Relaxed structures: I-42d CuBSe2(103) on P63/mmc MoS2(0001)

2 cells of CuBSe2(103) on 12 of MoS2(0001), with [010] along [1-100]; the film is strained by +4.3% and +2.8% in the plane and −2.6% along its normal. The learned potential PET-MAD placed the film on the substrate, for up to three pairs of terminations. DFT then relaxed up to 6 Å on each side of the interface, with the rest of the substrate held and the rest of the film rigid, and the same atoms of each slab alone.

The interface (28 B, 28 Cu, 48 Mo, 96 S and 56 Se atoms), relaxed in r2SCAN+rVV10:
256
Lattice="0 5.4989 0 -19.0486 0 0 0 0 56" pbc="T T F"
S -17.462 0.918 6.741
S -14.288 0.918 6.741
S -11.113 0.918 6.741
S -7.938 0.918 6.741
S -4.763 0.918 6.741
S -1.589 0.918 6.741
S -15.875 3.667 6.741
S -12.7 3.667 6.741
S -9.525 3.667 6.741
S -6.351 3.667 6.741
S -3.176 3.667 6.741
S -0.001 3.667 6.741
Mo -15.876 1.833 8.296
Mo -12.701 1.833 8.296
Mo -9.527 1.833 8.296
Mo -6.352 1.833 8.296
Mo -3.177 1.833 8.296
Mo -0.002 1.833 8.296
Mo -17.463 4.583 8.296
Mo -14.289 4.583 8.296
Mo -11.114 4.583 8.296
Mo -7.939 4.583 8.296
Mo -4.764 4.583 8.296
Mo -1.59 4.583 8.296
S -17.463 0.918 9.852
S -14.289 0.918 9.852
S -11.114 0.918 9.852
S -7.939 0.918 9.852
S -4.764 0.918 9.852
S -1.589 0.918 9.852
S -15.876 3.668 9.852
S -12.701 3.668 9.852
S -9.526 3.668 9.852
S -6.352 3.668 9.852
S -3.177 3.668 9.852
S -0.002 3.668 9.852
S -15.874 1.833 12.902
S -12.699 1.833 12.902
S -9.524 1.833 12.902
S -6.349 1.833 12.902
S -3.175 1.833 12.902
S 0 1.833 12.902
S -17.461 4.582 12.902
S -14.287 4.582 12.902
S -11.112 4.582 12.902
S -7.937 4.582 12.902
S -4.762 4.582 12.902
S -1.587 4.582 12.902
Mo -17.461 0.916 14.458
Mo -14.287 0.916 14.458
Mo -11.112 0.916 14.458
Mo -7.937 0.916 14.458
Mo -4.762 0.916 14.458
Mo -1.587 0.916 14.458
Mo -15.874 3.666 14.458
Mo -12.699 3.666 14.458
Mo -9.524 3.666 14.458
Mo -6.349 3.666 14.458
Mo -3.175 3.666 14.458
Mo 0 3.666 14.458
S -15.874 1.833 16.013
S -12.699 1.833 16.013
S -9.524 1.833 16.013
S -6.349 1.833 16.013
S -3.175 1.833 16.013
S 0 1.833 16.013
S -17.461 4.582 16.013
S -14.287 4.582 16.013
S -11.112 4.582 16.013
S -7.937 4.582 16.013
S -4.762 4.582 16.013
S -1.587 4.582 16.013
S -17.461 0.916 19.103
S -14.287 0.916 19.103
S -11.112 0.916 19.103
S -7.937 0.916 19.103
S -4.762 0.916 19.103
S -1.587 0.916 19.103
S -15.874 3.666 19.103
S -12.699 3.666 19.103
S -9.524 3.666 19.103
S -6.349 3.666 19.103
S -3.175 3.666 19.103
S 0 3.666 19.103
Mo -15.874 1.833 20.659
Mo -12.699 1.833 20.659
Mo -9.524 1.833 20.659
Mo -6.349 1.833 20.659
Mo -3.175 1.833 20.659
Mo 0 1.833 20.659
Mo -17.461 4.582 20.659
Mo -14.287 4.582 20.659
Mo -11.112 4.582 20.659
Mo -7.937 4.582 20.659
Mo -4.762 4.582 20.659
Mo -1.587 4.582 20.659
S -17.461 0.916 22.215
S -14.287 0.916 22.215
S -11.112 0.916 22.215
S -7.937 0.916 22.215
S -4.762 0.916 22.215
S -1.587 0.916 22.215
S -15.874 3.666 22.215
S -12.699 3.666 22.215
S -9.524 3.666 22.215
S -6.349 3.666 22.215
S -3.175 3.666 22.215
S 0 3.666 22.215
S -15.869 1.825 25.231
S -12.691 1.824 25.228
S -17.458 4.589 25.242
S -14.271 4.579 25.223
S -11.092 4.574 25.235
S -7.919 4.591 25.244
S -9.515 1.838 25.251
S -6.318 1.846 25.263
S -0.004 1.844 25.261
S -3.156 1.863 25.304
S -4.723 4.599 25.291
S -1.589 4.6 25.306
Mo -17.448 0.925 26.802
Mo -14.276 0.909 26.785
Mo -11.111 0.905 26.787
Mo -7.926 0.931 26.795
Mo -4.746 0.936 26.842
Mo -1.569 0.937 26.848
Mo -19.027 3.678 26.815
Mo -15.854 3.662 26.776
Mo -12.686 3.658 26.78
Mo -9.516 3.671 26.806
Mo -6.335 3.683 26.812
Mo -3.157 3.681 26.878
S -12.694 1.83 28.339
S -17.413 4.579 28.344
S -14.272 4.569 28.329
S -7.924 4.616 28.318
S -15.851 1.835 28.35
S -9.549 1.811 28.375
S -3.158 1.839 28.415
S -19.018 1.862 28.354
S -6.354 1.852 28.382
S -11.112 4.577 28.356
S -4.772 4.607 28.396
S -1.525 4.602 28.456
Cu -0.64 4.593 30.602
Cu -9.736 1.682 30.663
Se -17.963 0.678 31.083
Se -8.38 3.53 31.131
Se -13.88 0.423 31.452
Se -4.354 3.139 31.461
Cu -6.514 2.289 31.833
Cu -16.035 5.068 31.846
Se -10.654 0.152 32.301
Se -1.157 2.869 32.268
B -3.028 2.174 32.467
B -12.546 4.964 32.452
B -18.451 1.66 32.757
B -8.909 4.434 32.823
Se -16.883 3.103 33.135
Se -7.34 0.372 33.176
Cu -14.943 1.665 33.265
Cu -5.394 4.416 33.269
Se -3.484 0.647 33.706
Se -13.002 3.427 33.689
Cu -11.208 1.795 33.993
Cu -1.679 4.512 33.973
Se -18.77 0.372 34.364
Se -9.236 3.134 34.399
B -7.657 1.731 34.737
B -17.195 4.463 34.714
Se -15.395 0.056 35.053
Se -5.858 2.813 35.064
B -4.082 1.714 35.421
B -13.612 4.466 35.414
Se -12.059 0.379 35.818
Se -2.524 3.118 35.819
Cu -0.53 1.809 36.141
Cu -10.072 4.575 36.159
Se -8.223 0.61 36.403
Se -17.747 3.36 36.403
Cu -15.917 1.777 36.695
Cu -6.392 4.526 36.695
Se -4.392 0.36 36.97
Se -13.917 3.109 36.97
B -12.344 1.732 37.397
B -2.82 4.482 37.397
Se -1.017 0.059 37.734
Se -10.541 2.809 37.734
B -8.74 1.731 38.08
B -18.264 4.48 38.08
Se -16.694 0.359 38.507
Se -7.17 3.109 38.507
Cu -5.16 1.781 38.782
Cu -14.684 4.53 38.782
Se -12.853 0.61 39.075
Se -3.328 3.36 39.075
Cu -1.498 1.777 39.367
Cu -11.022 4.526 39.367
Se -9.022 0.36 39.643
Se -18.546 3.109 39.643
B -16.973 1.732 40.069
B -7.449 4.482 40.069
Se -5.646 0.059 40.407
Se -15.17 2.809 40.407
B -13.369 1.731 40.753
B -3.845 4.48 40.753
Se -2.275 0.359 41.179
Se -11.799 3.109 41.179
Cu -9.789 1.781 41.454
Cu -0.265 4.53 41.454
Se -17.482 0.61 41.748
Se -7.958 3.36 41.748
Cu -6.127 1.777 42.04
Cu -15.651 4.526 42.04
Se -13.651 0.36 42.316
Se -4.127 3.109 42.316
B -2.554 1.732 42.742
B -12.079 4.482 42.742
Se -10.275 0.059 43.08
Se -0.751 2.809 43.08
B -17.999 1.731 43.426
B -8.474 4.48 43.426
Se -6.904 0.359 43.852
Se -16.429 3.109 43.852
Cu -14.443 1.758 44.113
Cu -4.918 4.507 44.113
Se -3.12 0.611 44.403
Se -12.645 3.36 44.403
Cu -10.835 1.762 44.798
Cu -1.311 4.512 44.798
Se -18.311 0.347 44.967
Se -8.786 3.097 44.967
B -7.22 1.715 45.393
B -16.745 4.465 45.393
Se -14.971 0.085 45.759
Se -5.447 2.834 45.759
B -3.728 1.707 46.073
B -13.252 4.456 46.073
Se -11.563 0.244 46.56
Se -2.039 2.994 46.56
Cu -19.015 1.762 46.785
Cu -9.491 4.511 46.785
Se -7.764 0.668 47.087
Se -17.288 3.417 47.087
B -11.71 1.996 47.431
B -2.185 4.745 47.431
Cu -15.423 1.683 47.518
Cu -5.898 4.432 47.518
Se -3.881 0.325 47.629
Se -13.405 3.074 47.629
B -8.279 2.231 48.281
B -17.803 4.98 48.281
Se -0.677 0.08 48.462
Se -10.201 2.829 48.462
Se -16.57 0.494 49.279
Se -7.046 3.244 49.279

The strained slab of I-42d CuBSe2(103) alone (28 B, 28 Cu and 56 Se atoms), relaxed in r2SCAN+rVV10:
112
Lattice="0 5.4989 0 -19.0486 0 0 0 0 32" pbc="T T F"
Se -17.966 0.862 6.836
Se -8.441 3.612 6.836
Se -13.934 0.378 7.286
Se -4.41 3.128 7.286
Cu -9.904 1.958 7.388
Cu -0.38 4.707 7.388
Cu -6.61 2.379 7.698
Cu -16.134 5.129 7.698
Se -10.748 0.033 8.236
Se -1.224 2.783 8.236
B -3.131 2.156 8.33
B -12.655 4.905 8.33
B -18.405 1.685 8.618
B -8.881 4.435 8.618
Se -7.351 0.401 9.01
Se -16.875 3.15 9.01
Cu -14.944 1.656 9.132
Cu -5.42 4.406 9.132
Se -3.537 0.63 9.582
Se -13.062 3.379 9.581
Cu -11.181 1.837 9.827
Cu -1.657 4.587 9.827
Se -18.716 0.401 10.238
Se -9.192 3.151 10.238
B -7.65 1.729 10.603
B -17.174 4.478 10.603
Se -15.383 0.069 10.941
Se -5.859 2.818 10.941
B -4.085 1.725 11.298
B -13.609 4.475 11.298
Se -12.049 0.387 11.687
Se -2.524 3.137 11.687
Cu -0.538 1.819 12.016
Cu -10.063 4.569 12.016
Se -8.22 0.619 12.276
Se -17.745 3.368 12.276
Cu -15.914 1.785 12.568
Cu -6.39 4.535 12.568
Se -4.389 0.368 12.843
Se -13.914 3.118 12.843
B -12.341 1.741 13.27
B -2.817 4.49 13.27
Se -1.014 0.068 13.608
Se -10.538 2.817 13.608
B -8.737 1.739 13.953
B -18.261 4.489 13.953
Se -16.691 0.368 14.38
Se -7.167 3.117 14.38
Cu -5.157 1.789 14.655
Cu -14.681 4.538 14.655
Se -12.85 0.619 14.948
Se -3.325 3.368 14.948
Cu -1.495 1.785 15.241
Cu -11.019 4.535 15.241
Se -9.019 0.368 15.516
Se -18.543 3.118 15.516
B -16.971 1.741 15.943
B -7.446 4.49 15.943
Se -5.643 0.068 16.281
Se -15.168 2.817 16.281
B -13.366 1.739 16.626
B -3.842 4.489 16.626
Se -2.272 0.368 17.053
Se -11.796 3.117 17.053
Cu -9.786 1.789 17.328
Cu -0.262 4.538 17.328
Se -17.479 0.619 17.621
Se -7.955 3.368 17.621
Cu -6.124 1.785 17.913
Cu -15.649 4.535 17.913
Se -13.648 0.368 18.189
Se -4.124 3.118 18.189
B -2.551 1.741 18.616
B -12.076 4.49 18.616
Se -10.273 0.068 18.953
Se -0.748 2.817 18.953
B -17.996 1.739 19.299
B -8.472 4.489 19.299
Se -6.902 0.368 19.726
Se -16.426 3.117 19.726
Cu -14.44 1.766 19.987
Cu -4.916 4.516 19.987
Se -3.118 0.619 20.276
Se -12.642 3.369 20.276
Cu -10.833 1.771 20.672
Cu -1.308 4.52 20.672
Se -18.308 0.356 20.84
Se -8.784 3.105 20.84
B -7.218 1.724 21.266
B -16.742 4.473 21.266
Se -14.969 0.093 21.632
Se -5.444 2.842 21.632
B -3.725 1.715 21.946
B -13.249 4.465 21.946
Se -11.561 0.253 22.433
Se -2.036 3.002 22.433
Cu -19.012 1.77 22.659
Cu -9.488 4.52 22.659
Se -7.761 0.676 22.961
Se -17.285 3.426 22.961
B -11.707 2.004 23.305
B -2.183 4.754 23.305
Cu -15.42 1.691 23.391
Cu -5.896 4.441 23.391
Se -3.878 0.333 23.502
Se -13.402 3.083 23.502
B -8.276 2.239 24.155
B -17.8 4.989 24.155
Se -0.674 0.088 24.336
Se -10.198 2.838 24.336
Se -16.568 0.503 25.153
Se -7.043 3.252 25.153

The interface (28 B, 28 Cu, 48 Mo, 96 S and 56 Se atoms), relaxed in r2SCAN+rVV10:
256
Lattice="0 5.4989 0 -19.0486 0 0 0 0 56" pbc="T T F"
S -17.462 0.918 6.667
S -14.288 0.918 6.667
S -11.113 0.918 6.667
S -7.938 0.918 6.667
S -4.763 0.918 6.667
S -1.589 0.918 6.667
S -15.875 3.667 6.667
S -12.7 3.667 6.667
S -9.525 3.667 6.667
S -6.351 3.667 6.667
S -3.176 3.667 6.667
S -0.001 3.667 6.667
Mo -15.876 1.833 8.223
Mo -12.701 1.833 8.223
Mo -9.527 1.833 8.223
Mo -6.352 1.833 8.223
Mo -3.177 1.833 8.223
Mo -0.002 1.833 8.223
Mo -17.463 4.583 8.223
Mo -14.289 4.583 8.223
Mo -11.114 4.583 8.223
Mo -7.939 4.583 8.223
Mo -4.764 4.583 8.223
Mo -1.59 4.583 8.223
S -17.463 0.918 9.778
S -14.289 0.918 9.778
S -11.114 0.918 9.778
S -7.939 0.918 9.778
S -4.764 0.918 9.778
S -1.589 0.918 9.778
S -15.876 3.668 9.778
S -12.701 3.668 9.778
S -9.526 3.668 9.778
S -6.352 3.668 9.778
S -3.177 3.668 9.778
S -0.002 3.668 9.778
S -15.874 1.833 12.828
S -12.699 1.833 12.828
S -9.524 1.833 12.828
S -6.349 1.833 12.828
S -3.175 1.833 12.828
S 0 1.833 12.828
S -17.461 4.582 12.828
S -14.287 4.582 12.828
S -11.112 4.582 12.828
S -7.937 4.582 12.828
S -4.762 4.582 12.828
S -1.587 4.582 12.828
Mo -17.461 0.916 14.384
Mo -14.287 0.916 14.384
Mo -11.112 0.916 14.384
Mo -7.937 0.916 14.384
Mo -4.762 0.916 14.384
Mo -1.587 0.916 14.384
Mo -15.874 3.666 14.384
Mo -12.699 3.666 14.384
Mo -9.524 3.666 14.384
Mo -6.349 3.666 14.384
Mo -3.175 3.666 14.384
Mo 0 3.666 14.384
S -15.874 1.833 15.94
S -12.699 1.833 15.94
S -9.524 1.833 15.94
S -6.349 1.833 15.94
S -3.175 1.833 15.94
S 0 1.833 15.94
S -17.461 4.582 15.94
S -14.287 4.582 15.94
S -11.112 4.582 15.94
S -7.937 4.582 15.94
S -4.762 4.582 15.94
S -1.587 4.582 15.94
S -17.461 0.916 19.029
S -14.287 0.916 19.029
S -11.112 0.916 19.029
S -7.937 0.916 19.029
S -4.762 0.916 19.029
S -1.587 0.916 19.029
S -15.874 3.666 19.029
S -12.699 3.666 19.029
S -9.524 3.666 19.029
S -6.349 3.666 19.029
S -3.175 3.666 19.029
S 0 3.666 19.029
Mo -15.874 1.833 20.585
Mo -12.699 1.833 20.585
Mo -9.524 1.833 20.585
Mo -6.349 1.833 20.585
Mo -3.175 1.833 20.585
Mo 0 1.833 20.585
Mo -17.461 4.582 20.585
Mo -14.287 4.582 20.585
Mo -11.112 4.582 20.585
Mo -7.937 4.582 20.585
Mo -4.762 4.582 20.585
Mo -1.587 4.582 20.585
S -17.461 0.916 22.141
S -14.287 0.916 22.141
S -11.112 0.916 22.141
S -7.937 0.916 22.141
S -4.762 0.916 22.141
S -1.587 0.916 22.141
S -15.874 3.666 22.141
S -12.699 3.666 22.141
S -9.524 3.666 22.141
S -6.349 3.666 22.141
S -3.175 3.666 22.141
S 0 3.666 22.141
S -15.871 1.824 25.19
S -12.702 1.825 25.185
S -9.518 1.832 25.179
S -6.341 1.837 25.205
S -3.182 1.833 25.205
S -0.002 1.827 25.189
S -17.464 4.567 25.191
S -14.293 4.575 25.189
S -11.118 4.584 25.176
S -7.924 4.589 25.19
S -4.761 4.585 25.21
S -1.593 4.575 25.2
Mo -17.459 0.904 26.737
Mo -14.283 0.906 26.745
Mo -11.11 0.918 26.736
Mo -7.937 0.922 26.748
Mo -1.589 0.915 26.747
Mo -15.874 3.656 26.748
Mo -12.703 3.659 26.735
Mo -9.525 3.673 26.724
Mo -4.761 0.915 26.767
Mo -6.349 3.669 26.76
Mo -3.178 3.663 26.762
Mo 0 3.658 26.752
S -19.038 1.814 28.287
S -15.871 1.818 28.296
S -12.694 1.828 28.301
S -6.356 1.833 28.315
S -3.168 1.83 28.32
S -9.526 1.855 28.276
S -17.46 4.574 28.306
S -14.284 4.572 28.303
S -11.117 4.575 28.276
S -7.95 4.585 28.301
S -4.764 4.58 28.324
S -1.588 4.587 28.302
Se -10.163 0.393 31.175
Se -0.589 3.24 31.168
Se -16.493 2.672 31.819
Se -6.989 5.407 31.822
B -18.424 2.166 32.13
B -8.914 4.856 32.117
Se -3.822 0.21 32.67
Se -13.334 2.953 32.674
Cu -11.354 1.595 32.869
B -15.024 1.859 32.915
Cu -1.854 4.343 32.858
B -5.508 4.609 32.91
Se -18.961 0.556 33.252
Se -9.429 3.262 33.266
Cu -7.718 1.554 33.483
Cu -17.277 4.31 33.467
Se -15.168 0.076 33.723
Se -5.64 2.829 33.729
B -3.955 1.566 34.256
B -13.478 4.313 34.254
Se -2.24 2.678 34.59
Se -11.759 5.42 34.59
B -0.463 1.57 34.952
B -9.986 4.306 34.953
Se -8.425 0.197 35.362
Cu -15.873 1.595 35.441
Se -17.95 2.956 35.36
Cu -6.348 4.345 35.448
Se -4.573 0.474 35.913
Se -14.097 3.223 35.913
Cu -12.285 1.634 36.203
Cu -2.761 4.389 36.205
Se -0.77 0.216 36.499
Se -10.296 2.96 36.503
B -8.732 1.603 36.896
B -18.256 4.353 36.896
Se -6.929 2.68 37.234
Se -16.453 5.429 37.234
B -5.128 1.602 37.58
B -14.652 4.351 37.58
Se -13.082 0.23 38.006
Se -3.558 2.98 38.006
Cu -1.548 1.652 38.281
Cu -11.072 4.401 38.281
Se -9.241 0.481 38.575
Se -18.765 3.231 38.575
Cu -16.934 1.648 38.867
Cu -7.41 4.397 38.867
Se -5.41 0.231 39.142
Se -14.934 2.981 39.142
B -13.361 1.603 39.569
B -3.837 4.353 39.569
Se -11.558 2.68 39.907
Se -2.034 5.429 39.907
B -9.757 1.602 40.252
B -0.233 4.351 40.252
Se -17.711 0.23 40.679
Se -8.187 2.98 40.679
Cu -6.177 1.652 40.954
Cu -15.701 4.401 40.954
Se -13.87 0.481 41.248
Se -4.346 3.231 41.248
Cu -2.515 1.648 41.54
Cu -12.039 4.397 41.54
Se -10.039 0.231 41.815
Se -0.515 2.981 41.815
B -17.991 1.603 42.242
B -8.466 4.353 42.242
Se -16.188 2.68 42.58
Se -6.663 5.429 42.58
B -14.387 1.602 42.925
B -4.862 4.351 42.925
Se -3.292 0.23 43.352
Se -12.816 2.98 43.352
Cu -10.806 1.652 43.627
Cu -1.282 4.401 43.627
Se -18.499 0.481 43.921
Se -8.975 3.231 43.921
Cu -7.144 1.648 44.213
Cu -16.669 4.397 44.213
Se -14.693 0.247 44.5
Se -5.168 2.997 44.5
B -3.601 1.594 44.9
B -13.125 4.343 44.9
Se -1.822 2.692 45.248
Se -11.346 5.441 45.248
B -0.045 1.588 45.586
B -9.569 4.338 45.586
Se -8.012 0.255 45.969
Se -17.537 3.004 45.969
Cu -15.536 1.694 46.355
Cu -6.012 4.443 46.355
Se -4.146 0.492 46.608
Se -13.67 3.242 46.608
Cu -11.805 1.514 47.062
Cu -2.281 4.263 47.062
Se -0.346 0.254 47.176
Se -9.87 3.003 47.176
B -8.336 1.547 47.582
B -17.861 4.297 47.582
B -4.543 2.008 47.879
Se -6.445 2.654 47.949
B -14.067 4.758 47.879
Se -15.969 5.404 47.949
Cu -1.058 2.207 48.487
Cu -10.582 4.956 48.487
Cu -16.811 1.817 48.843
Cu -7.287 4.567 48.843
Se -12.776 0.219 48.916
Se -3.251 2.968 48.916
Se -8.767 0.704 49.358
Se -18.291 3.454 49.358

The strained slab of I-42d CuBSe2(103) alone (28 B, 28 Cu and 56 Se atoms), relaxed in r2SCAN+rVV10:
112
Lattice="0 5.4989 0 -19.0486 0 0 0 0 32" pbc="T T F"
Se -10.132 0.402 6.831
Se -0.608 3.151 6.831
Se -16.522 2.675 7.665
Se -6.998 5.425 7.665
B -18.462 2.124 7.856
B -8.937 4.874 7.856
Se -3.816 0.171 8.515
Se -13.34 2.921 8.516
Cu -11.323 1.525 8.588
Cu -1.799 4.275 8.588
B -15.054 1.864 8.778
B -5.53 4.614 8.778
Se -18.988 0.535 9.028
Se -9.463 3.285 9.029
Cu -7.748 1.607 9.3
Cu -17.273 4.356 9.3
Se -15.165 0.056 9.528
Se -5.64 2.805 9.527
B -3.942 1.553 10.066
B -13.467 4.302 10.066
Se -2.232 2.679 10.377
Se -11.756 5.428 10.377
B -0.466 1.561 10.736
B -9.99 4.311 10.736
Se -8.426 0.199 11.152
Cu -15.865 1.595 11.217
Se -17.951 2.949 11.152
Cu -6.34 4.344 11.216
Se -4.566 0.469 11.724
Se -14.09 3.219 11.724
Cu -12.28 1.627 12.009
Cu -2.755 4.377 12.009
Se -0.77 0.212 12.291
Se -10.294 2.961 12.291
B -8.738 1.598 12.693
B -18.262 4.348 12.693
Se -6.934 2.674 13.031
Se -16.459 5.424 13.031
B -5.133 1.597 13.376
B -14.658 4.346 13.376
Se -13.088 0.225 13.803
Se -3.563 2.974 13.803
Cu -1.553 1.646 14.078
Cu -11.078 4.396 14.078
Se -9.246 0.476 14.371
Se -18.77 3.225 14.371
Cu -16.94 1.643 14.664
Cu -7.415 4.392 14.664
Se -5.415 0.226 14.939
Se -14.94 2.975 14.939
B -13.367 1.598 15.366
B -3.843 4.348 15.366
Se -11.564 2.674 15.704
Se -2.04 5.424 15.704
B -9.763 1.597 16.049
B -0.238 4.346 16.049
Se -17.717 0.225 16.476
Se -8.193 2.974 16.476
Cu -6.183 1.646 16.75
Cu -15.707 4.396 16.75
Se -13.876 0.476 17.044
Se -4.351 3.225 17.044
Cu -2.521 1.643 17.336
Cu -12.045 4.392 17.336
Se -10.045 0.226 17.612
Se -0.52 2.975 17.612
B -17.996 1.598 18.038
B -8.472 4.347 18.038
Se -16.193 2.674 18.376
Se -6.669 5.424 18.376
B -14.392 1.597 18.722
B -4.868 4.346 18.722
Se -3.298 0.225 19.148
Se -12.822 2.974 19.148
Cu -10.812 1.646 19.423
Cu -1.288 4.396 19.423
Se -18.505 0.476 19.717
Se -8.981 3.225 19.717
Cu -7.15 1.643 20.009
Cu -16.674 4.392 20.009
Se -14.698 0.242 20.296
Se -5.174 2.991 20.296
B -3.607 1.588 20.697
B -13.131 4.338 20.697
Se -1.827 2.687 21.044
Se -11.352 5.436 21.044
B -0.05 1.583 21.382
B -9.575 4.332 21.382
Se -8.018 0.249 21.765
Se -17.543 2.999 21.765
Cu -15.542 1.688 22.151
Cu -6.018 4.438 22.151
Se -4.152 0.487 22.404
Se -13.676 3.237 22.404
Cu -11.811 1.509 22.858
Cu -2.287 4.258 22.858
Se -0.352 0.248 22.973
Se -9.876 2.998 22.973
B -8.342 1.542 23.379
B -17.866 4.292 23.379
B -4.548 2.003 23.675
Se -6.451 2.649 23.745
B -14.072 4.752 23.675
Se -15.975 5.398 23.745
Cu -1.064 2.201 24.283
Cu -10.588 4.951 24.283
Cu -16.817 1.812 24.639
Cu -7.293 4.561 24.639
Se -12.781 0.213 24.713
Se -3.257 2.963 24.713
Se -8.773 0.699 25.154
Se -18.297 3.448 25.154
